Relaxed point defects in Rh2CuSb (I4/mmm)

Each is one defect in a periodic cell, named by the atoms that it adds and removes. Nearby atoms may have rearranged, and its site needn't be the most stable one. Unless it was free, the lattice is the bulk crystal's, which may come from another functional.

One Rh vacancy (Cu16Rh31Sb16), relaxed in r2SCAN+rVV10:
63
Lattice="0 8.2757 6.7515 8.2757 0 6.7515 16.5513 16.5513 13.503" pbc="T T T"
Rh 2.073 4.114 5.034
Rh 4.181 2.069 5.093
Rh 6.231 4.142 5.093
Rh 4.138 6.207 5.064
Sb 6.21 6.225 6.741
Cu 8.276 0.057 6.792
Cu 8.276 4.081 6.792
Cu 4.137 8.276 6.755
Rh 6.206 4.139 8.439
Rh 4.138 6.207 8.439
Rh 8.276 6.193 8.422
Rh 2.07 8.275 8.439
Rh 6.208 8.277 8.439
Rh 10.344 8.277 8.439
Rh 8.276 10.345 8.439
Rh 4.124 10.345 8.457
Sb 8.276 4.078 10.075
Cu 6.207 6.206 10.123
Cu 10.345 6.206 10.123
Sb 4.156 8.279 10.138
Sb 8.276 8.257 10.123
Sb 12.395 8.279 10.138
Cu 6.209 10.345 10.133
Cu 10.343 10.345 10.133
Sb 4.156 12.41 10.138
Sb 12.395 12.41 10.138
Rh 10.32 8.272 11.845
Rh 8.276 10.345 11.798
Rh 12.371 10.345 11.845
Rh 10.32 12.417 11.845
Rh 12.413 14.482 11.815
Sb 14.463 10.345 13.507
Cu 12.413 12.414 13.507
Sb 10.341 14.5 13.493
Sb 14.486 14.464 13.493
Cu 12.414 16.551 13.507
Sb 10.285 10.345 13.555
Rh 10.346 12.415 15.191
Rh 14.483 12.413 15.191
Rh 18.619 12.413 15.191
Rh 12.413 14.482 15.191
Rh 16.551 14.497 15.173
Rh 14.481 16.55 15.191
Rh 12.428 18.62 15.209
Sb 16.551 16.611 16.827
Cu 14.539 18.62 16.838
Cu 18.564 18.62 16.838
Sb 16.551 12.433 16.874
Cu 14.482 14.483 16.875
Cu 18.62 14.483 16.875
Rh 16.551 14.525 18.537
Rh 14.478 16.575 18.537
Rh 18.624 16.575 18.537
Rh 14.478 20.665 18.537
Rh 16.551 22.715 18.537
Rh 22.782 16.547 18.596
Rh 16.551 18.62 18.584
Cu 16.551 16.553 20.249
Cu 16.551 20.687 20.249
Sb 18.617 22.74 20.244
Sb 18.639 18.62 20.259
Sb 22.817 18.62 20.306
Cu 20.689 20.689 20.258

One Cu vacancy (Cu15Rh32Sb16), relaxed in r2SCAN+rVV10:
63
Lattice="0 8.2757 6.7515 8.2757 0 6.7515 16.5513 16.5513 13.503" pbc="T T T"
Sb 4.138 0 3.376
Cu 2.076 2.076 3.379
Sb 0 4.138 3.376
Sb 4.138 4.138 3.376
Rh 6.205 4.134 5.075
Rh 4.134 6.205 5.075
Sb 6.243 2.032 6.751
Cu 4.138 4.138 6.751
Cu 8.276 4.145 6.751
Sb 2.032 6.243 6.751
Sb 6.212 6.212 6.751
Cu 4.145 8.276 6.751
Cu 8.276 8.276 6.751
Rh 8.276 2.086 8.449
Rh 6.205 4.134 8.428
Rh 4.134 6.205 8.428
Rh 8.276 6.212 8.449
Rh 2.086 8.276 8.449
Rh 6.212 8.276 8.449
Rh 10.34 8.276 8.449
Rh 8.276 10.34 8.449
Cu 10.352 6.2 10.124
Sb 12.413 8.276 10.127
Cu 6.2 10.352 10.124
Cu 10.352 10.352 10.124
Sb 8.276 12.413 10.127
Sb 12.413 12.413 10.127
Sb 8.276 8.276 10.165
Rh 10.362 8.276 11.805
Rh 12.41 10.346 11.826
Rh 8.276 10.362 11.805
Rh 10.346 12.41 11.826
Rh 14.481 12.417 11.826
Rh 12.417 14.481 11.826
Sb 10.308 10.308 13.503
Sb 14.487 10.34 13.503
Cu 12.413 12.413 13.503
Cu 16.551 12.407 13.503
Sb 10.34 14.487 13.503
Sb 14.519 14.519 13.503
Cu 12.407 16.551 13.503
Rh 12.41 10.346 15.18
Rh 10.346 12.41 15.18
Rh 14.481 12.417 15.18
Rh 12.417 14.481 15.18
Rh 16.551 14.465 15.201
Rh 14.465 16.551 15.201
Sb 16.551 16.551 16.841
Cu 14.475 14.475 16.882
Cu 18.627 14.475 16.882
Cu 14.475 18.627 16.882
Rh 16.551 14.487 18.557
Rh 14.487 16.551 18.557
Rh 18.615 16.551 18.557
Rh 22.74 16.551 18.557
Rh 16.551 18.615 18.557
Rh 20.693 18.622 18.578
Rh 18.622 20.693 18.578
Rh 16.551 22.74 18.557
Sb 18.615 18.615 20.254
Rh 20.693 18.622 21.931
Rh 18.622 20.693 21.931
Cu 22.751 22.751 23.627

One Sb vacancy (Cu16Rh32Sb15), relaxed in r2SCAN+rVV10:
63
Lattice="0 8.2757 6.7515 8.2757 0 6.7515 16.5513 16.5513 13.503" pbc="T T T"
Sb 4.138 4.138 3.376
Rh 4.139 2.073 5.043
Rh 2.073 4.139 5.043
Sb 6.201 6.201 6.743
Cu 4.138 4.138 6.751
Cu 8.276 4.138 6.751
Cu 4.138 8.276 6.751
Rh 8.276 2.057 8.416
Rh 8.276 6.202 8.437
Rh 2.057 8.276 8.416
Rh 6.202 8.276 8.437
Rh 10.349 4.139 8.46
Rh 4.139 10.349 8.46
Cu 6.218 6.218 10.127
Cu 10.333 6.218 10.127
Sb 8.276 8.276 10.127
Cu 6.218 10.333 10.127
Cu 10.333 10.333 10.127
Sb 12.413 12.413 10.127
Rh 12.412 6.202 11.794
Rh 10.349 8.276 11.818
Rh 14.494 8.276 11.838
Rh 8.276 10.349 11.818
Rh 12.412 10.349 11.794
Rh 6.202 12.412 11.794
Rh 10.349 12.412 11.794
Rh 8.276 14.494 11.838
Sb 10.35 10.35 13.511
Sb 14.477 10.35 13.495
Cu 12.413 12.413 13.503
Cu 16.551 12.413 13.503
Sb 10.35 14.477 13.495
Sb 14.477 14.477 13.511
Cu 12.413 16.551 13.503
Cu 16.551 16.551 13.539
Rh 16.551 10.349 15.188
Rh 14.478 12.412 15.212
Rh 18.625 12.412 15.212
Rh 12.412 14.478 15.212
Rh 16.551 14.494 15.168
Rh 10.349 16.551 15.188
Rh 14.494 16.551 15.168
Rh 12.412 18.625 15.212
Sb 16.551 12.464 16.879
Cu 14.581 14.581 16.879
Cu 18.521 14.581 16.879
Sb 12.464 16.551 16.879
Sb 20.639 16.551 16.879
Cu 14.581 18.521 16.879
Cu 18.521 18.521 16.879
Sb 16.551 20.639 16.879
Rh 20.691 14.478 18.546
Rh 14.478 20.691 18.546
Rh 18.609 16.551 18.59
Rh 22.754 16.551 18.569
Rh 16.551 18.609 18.59
Rh 16.551 22.754 18.569
Cu 16.551 16.551 20.218
Sb 18.626 18.626 20.246
Sb 22.752 18.626 20.263
Sb 18.626 22.752 20.263
Rh 22.754 20.691 21.963
Rh 20.691 22.754 21.963
